Relaxed structures from a DFT study of Si on Hf's site paired with one Hf vacancy in Hf2Si (I4/mcm)

They can include metastable forms and reference structures, such as a clean host or a free molecule. Learned potentials proposed many of the starting structures, and made any amorphous part.

A periodic cell (Hf62Si33), relaxed in r2SCAN:
95
Lattice="0 13.1143 0 -13.1143 0 0 -6.5571 6.5571 10.3427" pbc="T T T"
Hf -8.791 1.041 0.026
Hf -2.239 1.054 0
Hf -12.076 2.26 0.006
Hf -1.02 4.319 0.003
Hf -10.854 5.527 0.002
Hf -4.291 5.549 0.009
Hf -2.239 7.59 0.001
Hf -12.089 8.81 0.003
Hf -5.524 8.793 0
Hf -7.588 10.843 0
Hf -1.03 10.871 0.007
Hf -10.855 12.091 0.009
Si -9.778 3.272 1.308
Si -3.261 3.323 1.304
Si -6.553 6.515 1.293
Si -13.105 6.56 1.298
Si -9.839 9.822 1.293
Si -3.28 9.838 1.292
Si -13.119 13.121 1.293
Si -6.616 13.052 1.305
Hf -4.356 14.194 2.518
Hf -14.142 2.267 2.585
Hf -5.585 4.214 2.568
Hf -12.053 4.31 2.59
Hf -8.807 5.532 2.582
Hf -2.244 5.536 2.592
Hf -10.86 7.579 2.593
Hf -4.314 7.582 2.584
Hf -14.138 8.813 2.585
Hf -7.585 8.788 2.589
Hf -12.085 10.867 2.585
Hf -5.532 10.875 2.579
Hf -8.822 12.053 2.587
Hf -2.274 12.107 2.572
Hf -10.889 14.147 2.587
Si -6.565 13.164 3.844
Si -9.796 3.282 3.874
Si -3.293 3.287 3.86
Si -6.552 6.529 3.864
Si -13.11 6.562 3.882
Si -9.838 9.829 3.887
Si -3.278 9.841 3.872
Si -13.121 13.114 3.878
Hf -14.142 4.309 5.173
Hf -7.577 4.321 5.217
Hf -10.865 5.539 5.185
Hf -4.319 5.514 5.16
Hf -15.367 7.582 5.17
Hf -8.807 7.592 5.184
Hf -12.085 8.809 5.195
Hf -5.527 8.806 5.166
Hf -14.14 10.862 5.172
Hf -7.573 10.876 5.158
Hf -10.85 12.099 5.169
Hf -4.307 12.099 5.152
Hf -15.365 14.151 5.159
Hf -8.787 14.172 5.152
Hf -12.081 15.372 5.17
Hf -5.504 15.368 5.197
Si -13.121 6.559 6.47
Si -6.557 6.561 6.471
Si -16.387 9.837 6.463
Si -9.829 9.848 6.471
Si -13.106 13.106 6.465
Si -6.545 13.119 6.455
Si -16.391 16.394 6.462
Si -9.84 16.405 6.468
Hf -8.786 12.104 7.737
Hf -17.415 14.139 7.745
Hf -10.857 14.15 7.748
Hf -7.58 15.371 7.729
Hf -15.381 5.529 7.762
Hf -8.822 5.548 7.763
Hf -17.42 7.595 7.768
Hf -10.894 7.622 7.803
Hf -14.152 8.787 7.784
Hf -7.582 8.823 7.761
Hf -12.074 10.852 7.772
Hf -5.515 10.872 7.75
Hf -15.351 12.073 7.761
Hf -14.143 15.354 7.754
Hf -12.085 17.419 7.76
Hf -5.524 17.428 7.76
Si -13.162 6.496 9.027
Si -9.808 9.881 9.041
Si -6.546 13.119 9.043
Si -6.557 6.566 9.055
Si -16.388 9.841 9.06
Si -13.108 13.094 9.058
Si -16.397 16.387 9.051
Si -9.835 16.399 9.05
Si -12.359 8.666 10.128
Hf -14.108 10.821 10.309
Hf -15.353 14.138 10.341
Hf -10.882 18.647 10.339

A periodic cell (Hf62Si33), relaxed in r2SCAN:
95
Lattice="0 13.1143 0 -13.1143 0 0 -6.5571 6.5571 10.3427" pbc="T T T"
Si -9.824 3.271 1.284
Si -3.223 3.286 1.278
Si -13.105 6.562 1.299
Si -6.552 6.559 1.282
Si -9.836 9.823 1.298
Si -3.277 9.859 1.28
Si -13.148 13.106 1.278
Si -6.583 13.087 1.274
Hf -5.513 4.308 2.55
Hf -4.352 14.179 2.541
Hf -14.173 2.214 2.552
Hf -7.582 2.234 2.555
Hf -12.098 4.287 2.579
Hf -8.796 5.516 2.571
Hf -2.248 5.547 2.586
Hf -10.857 7.576 2.592
Hf -4.31 7.597 2.585
Hf -14.147 8.803 2.588
Hf -7.583 8.802 2.592
Hf -12.086 10.856 2.587
Hf -5.521 10.877 2.567
Hf -8.811 12.065 2.588
Hf -2.266 12.084 2.627
Hf -10.871 14.127 2.578
Si -9.832 3.271 3.865
Si -3.285 3.289 3.863
Si -6.554 6.546 3.876
Si -13.109 6.556 3.882
Si -9.842 9.827 3.89
Si -3.281 9.836 3.882
Si -13.11 13.102 3.874
Si -6.563 13.107 3.863
Hf -15.373 14.14 5.131
Hf -5.528 15.36 5.121
Hf -14.147 4.296 5.154
Hf -7.585 4.302 5.171
Hf -10.87 5.529 5.179
Hf -4.309 5.523 5.164
Hf -15.363 7.581 5.178
Hf -8.816 7.583 5.208
Hf -12.085 8.803 5.218
Hf -5.534 8.8 5.183
Hf -14.142 10.859 5.168
Hf -7.59 10.853 5.185
Hf -10.866 12.08 5.176
Hf -4.313 12.086 5.16
Hf -8.806 14.138 5.161
Hf -12.091 15.357 5.156
Si -16.399 16.384 6.45
Si -13.12 6.55 6.477
Si -6.553 6.545 6.465
Si -16.389 9.828 6.474
Si -9.842 9.846 6.476
Si -13.111 13.103 6.463
Si -6.552 13.114 6.458
Si -9.838 16.393 6.457
Hf -8.823 5.527 7.712
Hf -17.414 14.133 7.748
Hf -14.14 15.359 7.748
Hf -15.368 5.508 7.752
Hf -17.428 7.57 7.761
Hf -10.91 7.622 7.798
Hf -14.14 8.791 7.784
Hf -7.616 8.772 7.788
Hf -5.541 10.844 7.76
Hf -12.07 10.865 7.79
Hf -15.353 12.073 7.768
Hf -8.805 12.104 7.753
Hf -10.867 14.154 7.755
Hf -7.59 15.36 7.751
Hf -12.078 17.434 7.772
Hf -5.529 17.413 7.752
Si -6.548 13.119 9.04
Si -16.393 16.38 9.042
Si -13.14 6.53 9.065
Si -6.591 6.549 9.062
Si -16.382 9.828 9.056
Si -9.78 9.843 9.062
Si -13.109 13.116 9.057
Si -9.834 16.416 9.059
Hf -15.406 7.547 10.341
Hf -18.613 8.797 10.341
Si -11.984 9.19 10.34
Hf -14.124 10.858 10.341
Hf -7.581 10.891 10.341
Hf -17.416 12.078 10.341
Hf -10.837 12.09 10.341
Hf -15.365 14.132 10.341
Hf -8.792 14.158 10.341
Hf -18.638 15.362 10.341
Hf -12.078 15.376 10.341
Hf -14.146 17.411 10.341
Hf -7.58 17.41 10.341
Hf -17.446 18.621 10.341
Hf -10.807 18.729 10.341

A periodic cell (Hf62Si33), relaxed in r2SCAN:
95
Lattice="0 13.1143 0 -13.1143 0 0 -6.5571 6.5571 10.3427" pbc="T T T"
Si -5.376 2.704 0
Si -9.827 3.234 1.267
Si -3.226 3.333 1.309
Si -13.104 6.565 1.295
Si -6.559 6.56 1.287
Si -9.841 9.847 1.284
Si -3.273 9.834 1.295
Si -6.616 13.03 1.296
Si -13.099 13.112 1.28
Hf -7.603 2.186 2.51
Hf -5.541 4.288 2.543
Hf -4.367 14.169 2.497
Hf -14.152 2.241 2.58
Hf -12.078 4.304 2.582
Hf -8.81 5.514 2.571
Hf -2.242 5.552 2.589
Hf -10.864 7.584 2.592
Hf -4.31 7.59 2.584
Hf -14.133 8.813 2.59
Hf -7.6 8.787 2.595
Hf -5.531 10.833 2.592
Hf -12.074 10.877 2.579
Hf -8.818 12.056 2.642
Hf -2.27 12.101 2.574
Hf -10.888 14.139 2.635
Si -9.826 3.275 3.867
Si -3.292 3.279 3.858
Si -6.561 6.542 3.871
Si -13.106 6.554 3.887
Si -9.85 9.825 3.891
Si -3.272 9.834 3.882
Si -13.127 13.103 3.879
Si -6.554 13.093 3.865
Hf -8.802 14.136 5.138
Hf -5.54 15.352 5.118
Hf -14.149 4.3 5.168
Hf -7.588 4.294 5.152
Hf -10.865 5.526 5.18
Hf -4.316 5.519 5.16
Hf -15.359 7.579 5.202
Hf -8.822 7.58 5.185
Hf -12.097 8.795 5.222
Hf -5.529 8.802 5.178
Hf -14.145 10.851 5.187
Hf -7.592 10.857 5.172
Hf -10.873 12.076 5.18
Hf -4.308 12.083 5.16
Hf -15.379 14.137 5.155
Hf -12.086 15.359 5.162
Si -16.407 16.382 6.449
Si -13.111 6.536 6.475
Si -6.569 6.546 6.46
Si -16.383 9.832 6.472
Si -9.849 9.836 6.482
Si -13.118 13.099 6.469
Si -6.549 13.111 6.452
Si -9.829 16.391 6.458
Hf -15.375 5.499 7.698
Hf -17.445 7.582 7.705
Hf -17.421 14.141 7.747
Hf -14.157 15.344 7.745
Hf -12.088 17.39 7.748
Hf -8.827 5.544 7.766
Hf -10.924 7.612 7.843
Hf -14.16 8.743 7.829
Hf -7.595 8.798 7.76
Hf -12.098 10.845 7.797
Hf -5.521 10.861 7.758
Hf -15.367 12.071 7.769
Hf -8.799 12.109 7.751
Hf -10.867 14.147 7.756
Hf -7.576 15.37 7.75
Hf -5.517 17.434 7.761
Si -13.174 6.473 9.044
Si -9.784 9.89 9.031
Si -6.547 13.122 9.045
Si -9.83 16.391 9.045
Si -6.542 6.555 9.06
Si -16.384 9.791 9.073
Si -13.116 13.117 9.053
Si -16.398 16.404 9.055
Hf -8.803 7.589 10.341
Hf -18.663 8.814 10.341
Hf -14.138 10.893 10.341
Hf -7.585 10.881 10.341
Hf -17.416 12.066 10.341
Hf -10.845 12.114 10.341
Hf -15.372 14.139 10.341
Hf -8.791 14.151 10.341
Hf -18.638 15.374 10.341
Hf -12.075 15.36 10.341
Hf -14.143 17.393 10.341
Hf -7.581 17.431 10.341
Hf -10.899 18.62 10.341
Hf -17.339 18.72 10.341

A periodic cell (Hf62Si33), relaxed in r2SCAN:
95
Lattice="0 13.1143 0 -13.1143 0 0 -6.5571 6.5571 10.3427" pbc="T T T"
Si -9.803 3.267 1.278
Si -3.197 3.345 1.305
Si -6.563 6.521 1.271
Si -13.108 6.564 1.302
Si -9.849 9.823 1.301
Si -3.284 9.836 1.297
Si -13.126 13.107 1.293
Si -6.612 13.079 1.281
Hf -4.371 14.196 2.488
Hf -14.139 2.24 2.586
Hf -7.585 2.223 2.612
Hf -12.072 4.3 2.583
Hf -5.498 4.313 2.565
Hf -8.788 5.5 2.558
Hf -2.238 5.55 2.592
Hf -10.849 7.561 2.589
Hf -4.314 7.588 2.586
Hf -14.146 8.806 2.584
Hf -7.589 8.788 2.586
Hf -12.096 10.856 2.588
Hf -5.544 10.859 2.578
Hf -8.825 12.064 2.59
Hf -2.281 12.106 2.576
Hf -10.875 14.133 2.586
Si -9.841 3.266 3.871
Si -3.284 3.281 3.866
Si -6.555 6.55 3.87
Si -13.108 6.557 3.884
Si -9.848 9.822 3.883
Si -3.281 9.836 3.877
Si -13.124 13.102 3.881
Si -6.566 13.103 3.865
Hf -7.589 4.299 5.134
Hf -5.531 15.356 5.128
Hf -14.145 4.297 5.166
Hf -10.866 5.524 5.173
Hf -4.314 5.52 5.156
Hf -15.364 7.584 5.185
Hf -8.815 7.576 5.171
Hf -12.088 8.799 5.211
Hf -5.534 8.801 5.17
Hf -14.146 10.856 5.206
Hf -7.588 10.854 5.173
Hf -10.872 12.077 5.183
Hf -4.309 12.081 5.166
Hf -15.372 14.133 5.168
Hf -8.807 14.142 5.154
Hf -12.091 15.358 5.169
Si -13.123 6.545 6.475
Si -6.567 6.545 6.458
Si -16.399 9.823 6.469
Si -9.842 9.838 6.473
Si -13.113 13.107 6.469
Si -6.551 13.114 6.455
Si -16.405 16.379 6.456
Si -9.838 16.393 6.462
Hf -15.382 5.506 7.749
Hf -14.142 8.78 7.728
Hf -8.795 12.107 7.747
Hf -8.838 5.549 7.763
Hf -17.432 7.576 7.754
Hf -7.582 8.797 7.753
Hf -12.055 10.87 7.774
Hf -5.515 10.857 7.756
Hf -15.345 12.057 7.782
Hf -17.406 14.118 7.751
Hf -10.871 14.145 7.754
Hf -14.147 15.345 7.753
Hf -7.589 15.364 7.755
Hf -12.101 17.416 7.761
Hf -5.539 17.413 7.751
Hf -10.928 7.639 7.851
Si -6.569 6.55 9.046
Si -9.754 9.902 9.035
Si -6.551 13.121 9.037
Si -16.406 16.38 9.038
Si -9.842 16.393 9.042
Si -13.17 6.522 9.058
Si -16.36 9.824 9.062
Si -13.12 13.078 9.068
Hf -15.402 7.555 10.341
Hf -8.815 7.606 10.341
Hf -18.63 8.795 10.341
Si -11.862 9.288 10.341
Hf -7.56 10.879 10.341
Hf -17.446 12.077 10.341
Hf -10.83 12.119 10.341
Hf -15.365 14.16 10.341
Hf -8.792 14.159 10.341
Hf -18.651 15.363 10.341
Hf -12.092 15.351 10.341
Hf -14.163 17.391 10.341
Hf -7.597 17.418 10.341
Hf -17.443 18.621 10.341
Hf -10.886 18.621 10.341

A periodic cell (Hf62Si33), relaxed in r2SCAN:
95
Lattice="0 13.1143 0 -13.1143 0 0 -6.5571 6.5571 10.3427" pbc="T T T"
Hf -12.082 2.245 0.002
Hf -7.555 4.27 0.005
Hf -10.854 5.53 0.007
Hf -4.268 5.551 0.009
Hf -8.799 7.58 0.007
Hf -2.232 7.605 0.002
Hf -12.092 8.82 0.005
Hf -5.518 8.806 0.001
Hf -7.597 10.856 -0.001
Hf -1.044 10.888 0.011
Hf -10.88 12.072 0.003
Si -9.829 3.273 1.281
Si -3.226 3.304 1.296
Si -6.546 6.549 1.282
Si -13.104 6.568 1.299
Si -9.841 9.832 1.297
Si -3.275 9.867 1.306
Si -13.139 13.119 1.308
Si -6.566 13.062 1.302
Hf -7.593 2.236 2.552
Hf -14.137 2.269 2.579
Hf -12.071 4.316 2.593
Hf -5.51 4.316 2.562
Hf -8.787 5.515 2.577
Hf -2.233 5.532 2.592
Hf -10.851 7.581 2.592
Hf -4.3 7.596 2.584
Hf -14.146 8.823 2.589
Hf -7.588 8.803 2.59
Hf -12.094 10.875 2.587
Hf -5.534 10.86 2.584
Hf -8.805 12.083 2.588
Hf -2.346 12.187 2.59
Hf -10.869 14.142 2.588
Si -3.274 3.244 3.852
Si -9.821 3.273 3.876
Si -13.106 6.569 3.882
Si -6.547 6.551 3.874
Si -9.84 9.837 3.885
Si -3.278 9.862 3.869
Si -13.134 13.119 3.871
Si -6.511 13.122 3.853
Hf -5.491 15.334 5.133
Hf -14.141 4.306 5.169
Hf -7.556 4.285 5.157
Hf -10.859 5.539 5.177
Hf -4.298 5.52 5.159
Hf -15.364 7.59 5.166
Hf -8.811 7.588 5.176
Hf -12.09 8.819 5.201
Hf -5.525 8.805 5.17
Hf -14.153 10.88 5.17
Hf -7.58 10.872 5.165
Hf -10.863 12.087 5.175
Hf -4.299 12.072 5.227
Hf -15.343 14.141 5.23
Hf -8.793 14.138 5.161
Hf -12.076 15.364 5.174
Si -13.123 6.561 6.466
Si -6.559 6.552 6.459
Si -16.383 9.829 6.471
Si -9.831 9.843 6.474
Si -13.099 13.105 6.479
Si -6.555 13.119 6.46
Si -16.39 16.395 6.457
Si -9.822 16.4 6.46
Hf -15.39 5.519 7.743
Hf -5.519 10.869 7.75
Hf -17.411 14.139 7.732
Hf -7.573 15.368 7.744
Hf -5.525 17.418 7.743
Hf -8.824 5.552 7.765
Hf -17.428 7.586 7.756
Hf -10.905 7.63 7.829
Hf -14.152 8.788 7.775
Hf -7.588 8.815 7.766
Hf -12.072 10.849 7.777
Hf -15.346 12.072 7.77
Hf -8.794 12.094 7.753
Hf -10.855 14.15 7.759
Hf -14.14 15.36 7.752
Hf -12.076 17.43 7.765
Si -13.181 6.495 9.017
Si -6.559 6.558 9.045
Si -6.546 13.123 9.045
Si -16.397 16.386 9.047
Si -9.829 16.402 9.048
Si -16.388 9.831 9.061
Si -9.81 9.873 9.054
Si -13.1 13.1 9.064
Si -12.485 8.643 10.205
Hf -15.38 7.555 10.34
Hf -8.785 7.604 10.305
Hf -7.561 10.88 10.341
Hf -10.877 18.639 10.308

A periodic cell (Hf62Si33), relaxed in r2SCAN:
95
Lattice="0 13.1143 0 -13.1143 0 0 -6.5571 6.5571 10.3427" pbc="T T T"
Si -9.807 3.284 1.271
Si -3.252 3.335 1.282
Si -6.553 6.524 1.278
Si -13.109 6.57 1.301
Si -9.85 9.829 1.302
Si -3.279 9.848 1.293
Si -6.631 13.033 1.305
Si -13.122 13.121 1.297
Hf -4.367 14.206 2.49
Hf -7.599 2.22 2.566
Hf -14.146 2.266 2.578
Hf -12.074 4.311 2.586
Hf -5.508 4.308 2.612
Hf -8.785 5.51 2.558
Hf -2.235 5.546 2.591
Hf -10.847 7.571 2.589
Hf -4.304 7.597 2.586
Hf -14.142 8.818 2.588
Hf -7.586 8.794 2.584
Hf -12.093 10.868 2.584
Hf -5.526 10.861 2.587
Hf -8.835 12.074 2.593
Hf -2.278 12.117 2.576
Hf -10.874 14.15 2.586
Si -9.836 3.277 3.87
Si -3.275 3.288 3.865
Si -13.108 6.569 3.883
Si -6.552 6.563 3.871
Si -9.843 9.829 3.885
Si -3.274 9.846 3.881
Si -13.122 13.117 3.877
Si -6.566 13.12 3.866
Hf -7.585 4.311 5.134
Hf -5.528 15.367 5.129
Hf -14.14 4.31 5.173
Hf -10.862 5.536 5.171
Hf -4.313 5.529 5.154
Hf -15.363 7.593 5.183
Hf -8.81 7.587 5.173
Hf -12.085 8.81 5.211
Hf -5.53 8.812 5.169
Hf -14.142 10.868 5.206
Hf -7.583 10.867 5.167
Hf -10.87 12.086 5.185
Hf -4.305 12.093 5.169
Hf -15.367 14.144 5.166
Hf -8.806 14.15 5.156
Hf -12.087 15.369 5.17
Si -13.123 6.563 6.473
Si -6.565 6.56 6.462
Si -16.393 9.834 6.469
Si -9.832 9.845 6.475
Si -13.109 13.121 6.468
Si -6.551 13.126 6.456
Si -16.4 16.387 6.455
Si -9.831 16.403 6.458
Hf -15.393 5.517 7.747
Hf -12.066 10.865 7.727
Hf -8.792 12.103 7.749
Hf -8.835 5.559 7.764
Hf -17.431 7.593 7.754
Hf -14.156 8.777 7.773
Hf -7.588 8.823 7.761
Hf -5.516 10.868 7.754
Hf -15.342 12.067 7.782
Hf -17.404 14.128 7.751
Hf -10.862 14.154 7.753
Hf -14.143 15.351 7.756
Hf -7.585 15.375 7.751
Hf -12.083 17.418 7.753
Hf -5.535 17.425 7.755
Hf -10.924 7.649 7.85
Si -13.188 6.476 9.034
Si -6.565 6.564 9.043
Si -6.552 13.127 9.038
Si -16.407 16.387 9.037
Si -9.836 16.405 9.047
Si -16.364 9.841 9.069
Si -9.809 9.892 9.058
Si -13.11 13.081 9.062
Hf -15.404 7.552 10.341
Hf -8.794 7.608 10.341
Si -12.561 8.579 10.341
Hf -18.637 8.813 10.341
Hf -7.563 10.885 10.341
Hf -17.446 12.087 10.341
Hf -10.841 12.124 10.341
Hf -15.363 14.168 10.341
Hf -8.792 14.165 10.341
Hf -18.649 15.372 10.341
Hf -12.081 15.352 10.341
Hf -14.165 17.395 10.341
Hf -7.59 17.433 10.341
Hf -17.445 18.628 10.341
Hf -10.893 18.651 10.341

A periodic cell (Hf62Si33), relaxed in r2SCAN:
95
Lattice="0 13.1143 0 -13.1143 0 0 -6.5571 6.5571 10.3427" pbc="T T T"
Si -9.843 3.29 1.281
Si -3.269 3.266 1.281
Si -13.119 6.562 1.299
Si -6.568 6.565 1.281
Si -9.84 9.841 1.299
Si -3.272 9.83 1.299
Si -13.108 13.108 1.299
Si -6.544 13.105 1.281
Hf -14.142 2.251 2.587
Hf -7.583 2.251 2.554
Hf -12.085 4.305 2.587
Hf -5.53 4.305 2.554
Hf -8.793 5.515 2.553
Hf -2.248 5.524 2.583
Hf -10.855 7.577 2.583
Hf -4.31 7.586 2.582
Hf -14.14 8.808 2.588
Hf -7.583 8.807 2.587
Hf -12.087 10.862 2.588
Hf -5.53 10.864 2.587
Hf -8.802 12.085 2.582
Hf -2.257 12.093 2.583
Hf -10.864 14.146 2.582
Hf -4.32 14.156 2.553
Si -9.835 3.274 3.863
Si -3.278 3.282 3.863
Si -13.114 6.56 3.883
Si -6.552 6.557 3.863
Si -9.839 9.835 3.884
Si -3.274 9.835 3.883
Si -13.113 13.11 3.883
Si -6.56 13.114 3.863
Hf -7.586 4.307 5.131
Hf -4.309 5.525 5.149
Hf -8.804 14.145 5.149
Hf -5.527 15.363 5.131
Hf -14.142 4.306 5.17
Hf -10.861 5.531 5.17
Hf -15.361 7.588 5.191
Hf -8.809 7.582 5.17
Hf -12.084 8.806 5.209
Hf -5.528 8.807 5.17
Hf -14.143 10.864 5.209
Hf -7.584 10.863 5.17
Hf -10.866 12.083 5.191
Hf -4.303 12.088 5.17
Hf -15.366 14.139 5.17
Hf -12.085 15.364 5.17
Si -13.117 6.556 6.477
Si -6.556 6.553 6.456
Si -16.392 9.831 6.477
Si -9.835 9.839 6.477
Si -13.109 13.114 6.477
Si -6.556 13.118 6.456
Si -16.396 16.393 6.456
Si -9.831 16.392 6.456
Hf -15.36 5.527 7.757
Hf -8.815 5.536 7.757
Hf -17.421 7.589 7.757
Hf -10.877 7.599 7.787
Hf -14.14 8.809 7.786
Hf -7.585 8.808 7.753
Hf -12.087 10.862 7.786
Hf -5.528 10.862 7.753
Hf -15.35 12.072 7.787
Hf -8.806 12.081 7.757
Hf -17.412 14.134 7.757
Hf -10.867 14.143 7.757
Hf -14.14 15.364 7.753
Hf -7.583 15.366 7.752
Hf -12.087 17.421 7.753
Hf -5.529 17.419 7.752
Si -6.551 6.551 9.041
Si -6.562 13.119 9.041
Si -16.397 16.398 9.041
Si -9.83 16.387 9.041
Si -13.101 6.548 9.059
Si -16.4 9.847 9.059
Si -9.826 9.823 9.059
Si -13.126 13.122 9.059
Hf -15.344 7.604 10.341
Hf -8.774 7.575 10.341
Hf -18.637 8.805 10.341
Si -13.114 9.834 10.34
Hf -7.59 10.865 10.341
Hf -17.453 12.095 10.341
Hf -10.883 12.066 10.341
Hf -8.813 14.135 10.341
Hf -15.373 14.174 10.341
Hf -18.643 15.365 10.341
Hf -12.083 15.358 10.341
Hf -14.143 17.426 10.341
Hf -7.584 17.42 10.341
Hf -17.414 18.649 10.341
Hf -10.854 18.61 10.341

A periodic cell (Hf62Si33), relaxed in r2SCAN:
95
Lattice="0 13.1143 0 -13.1143 0 0 -6.5571 6.5571 10.3427" pbc="T T T"
Hf -8.838 1.002 0
Hf -7.567 4.29 0.013
Hf -10.849 5.521 0.01
Hf -4.28 5.56 0
Hf -8.799 7.571 0.01
Hf -12.082 8.804 0.004
Si -9.837 3.267 1.282
Si -3.232 3.321 1.287
Si -13.097 6.56 1.304
Si -6.545 6.559 1.282
Si -9.838 9.819 1.304
Si -3.279 9.841 1.294
Si -13.119 13.115 1.294
Si -6.599 13.069 1.287
Hf -7.574 2.211 2.481
Hf -5.489 4.296 2.481
Hf -4.365 14.202 2.518
Hf -14.146 2.257 2.583
Hf -12.065 4.303 2.599
Hf -8.759 5.482 2.601
Hf -2.229 5.541 2.591
Hf -10.835 7.557 2.604
Hf -4.303 7.593 2.586
Hf -14.14 8.812 2.595
Hf -7.58 8.787 2.598
Hf -12.089 10.863 2.595
Hf -5.535 10.868 2.583
Hf -8.819 12.066 2.591
Hf -2.279 12.115 2.58
Hf -10.871 14.14 2.586
Si -9.784 3.268 3.885
Si -3.3 3.288 3.874
Si -6.546 6.506 3.885
Si -13.107 6.562 3.885
Si -9.84 9.829 3.885
Si -3.278 9.845 3.878
Si -13.123 13.114 3.878
Si -6.566 13.136 3.874
Hf -5.621 15.458 5.128
Hf -14.144 4.302 5.169
Hf -10.883 5.533 5.184
Hf -4.298 5.535 5.162
Hf -15.359 7.593 5.176
Hf -8.811 7.606 5.184
Hf -12.084 8.806 5.203
Hf -5.531 8.788 5.171
Hf -14.139 10.861 5.175
Hf -7.579 10.867 5.169
Hf -10.87 12.082 5.176
Hf -4.318 12.104 5.157
Hf -8.813 14.134 5.162
Hf -15.381 14.154 5.157
Hf -12.065 15.368 5.171
Si -6.553 13.144 6.44
Si -16.422 16.39 6.44
Si -6.565 6.513 6.45
Si -13.121 6.556 6.48
Si -16.386 9.836 6.468
Si -9.834 9.844 6.48
Si -13.113 13.108 6.468
Si -9.791 16.402 6.451
Hf -15.375 5.509 7.749
Hf -8.805 5.527 7.75
Hf -5.518 10.874 7.746
Hf -8.787 12.098 7.749
Hf -17.432 14.154 7.736
Hf -14.152 15.355 7.746
Hf -17.428 7.584 7.753
Hf -10.889 7.612 7.816
Hf -14.134 8.795 7.788
Hf -7.578 8.807 7.755
Hf -12.073 10.857 7.788
Hf -15.361 12.084 7.763
Hf -10.862 14.15 7.753
Hf -7.584 15.35 7.805
Hf -12.085 17.414 7.755
Hf -5.514 17.42 7.805
Si -13.155 6.516 9.04
Si -6.558 6.563 9.048
Si -9.793 9.877 9.04
Si -6.541 13.117 9.048
Si -16.395 16.378 9.048
Si -9.841 16.394 9.048
Si -16.39 9.831 9.055
Si -13.108 13.112 9.055
Hf -8.798 7.595 10.332
Hf -18.644 8.806 10.342
Si -12.194 8.917 10.298
Hf -7.57 10.874 10.341
Hf -8.787 14.156 10.339
Hf -12.083 15.366 10.342
Hf -14.151 17.406 10.341
Hf -7.588 17.424 10.32
Hf -17.434 18.623 10.339
Hf -10.873 18.635 10.332

A periodic cell (Hf62Si33), relaxed in r2SCAN:
95
Lattice="0 13.1143 0 -13.1143 0 0 -6.5571 6.5571 10.3427" pbc="T T T"
Hf -7.563 4.29 0.009
Hf -1.015 4.317 -0.001
Hf -10.861 5.523 0.01
Hf -8.812 7.577 0.009
Hf -2.229 7.596 0.001
Hf -12.088 8.804 0.018
Hf -5.53 8.805 -0.001
Hf -7.599 10.842 -0.001
Hf -10.879 12.06 0.001
Si -9.83 3.27 1.29
Si -3.217 3.333 1.31
Si -13.106 6.551 1.295
Si -6.557 6.553 1.291
Si -9.834 9.822 1.296
Si -3.282 9.838 1.29
Si -13.126 13.11 1.286
Si -6.599 13.071 1.295
Hf -14.158 8.804 2.533
Hf -12.091 10.872 2.532
Hf -4.343 14.17 2.515
Hf -14.143 2.239 2.585
Hf -7.571 2.233 2.558
Hf -12.085 4.31 2.597
Hf -5.513 4.298 2.556
Hf -8.814 5.529 2.586
Hf -2.237 5.549 2.596
Hf -10.886 7.6 2.613
Hf -4.311 7.593 2.588
Hf -7.596 8.799 2.599
Hf -5.533 10.855 2.587
Hf -8.823 12.065 2.594
Hf -2.256 12.084 2.584
Hf -10.877 14.139 2.586
Si -9.828 3.266 3.869
Si -3.275 3.278 3.869
Si -6.551 6.543 3.873
Si -13.106 6.594 3.901
Si -9.882 9.821 3.898
Si -3.25 9.834 3.892
Si -13.12 13.079 3.889
Si -6.56 13.099 3.866
Hf -5.53 15.359 5.137
Hf -14.138 4.323 5.173
Hf -7.586 4.3 5.166
Hf -10.868 5.509 5.181
Hf -4.307 5.515 5.167
Hf -15.367 7.573 5.181
Hf -8.794 7.582 5.18
Hf -5.523 8.806 5.173
Hf -14.037 10.75 5.178
Hf -7.609 10.851 5.176
Hf -10.857 12.088 5.173
Hf -4.297 12.074 5.16
Hf -15.363 14.127 5.158
Hf -8.798 14.138 5.162
Hf -12.092 15.354 5.169
Si -6.562 6.55 6.468
Si -13.113 6.599 6.466
Si -16.355 9.82 6.463
Si -9.891 9.828 6.459
Si -13.108 13.074 6.454
Si -6.546 13.109 6.453
Si -16.395 16.377 6.456
Si -9.836 16.391 6.466
Hf -15.377 5.51 7.75
Hf -5.511 10.86 7.749
Hf -8.795 12.104 7.745
Hf -17.405 14.12 7.743
Hf -14.147 15.34 7.747
Hf -7.584 15.36 7.747
Hf -5.532 17.411 7.745
Hf -8.852 5.566 7.754
Hf -17.432 7.584 7.758
Hf -10.944 7.658 7.823
Hf -7.595 8.812 7.752
Hf -12.063 10.873 7.845
Hf -15.334 12.05 7.758
Hf -10.87 14.149 7.754
Hf -12.106 17.422 7.755
Hf -14.133 8.786 7.856
Si -6.57 6.553 9.041
Si -9.772 9.894 9.036
Si -6.545 13.114 9.042
Si -16.397 16.375 9.041
Si -9.84 16.397 9.039
Si -13.158 6.513 9.061
Si -16.384 9.825 9.065
Si -13.113 13.109 9.065
Hf -15.4 7.548 10.34
Hf -8.817 7.603 10.332
Hf -18.645 8.802 10.341
Si -11.95 9.184 10.301
Hf -10.839 12.107 10.34
Hf -7.596 17.423 10.334
Hf -10.886 18.634 10.335
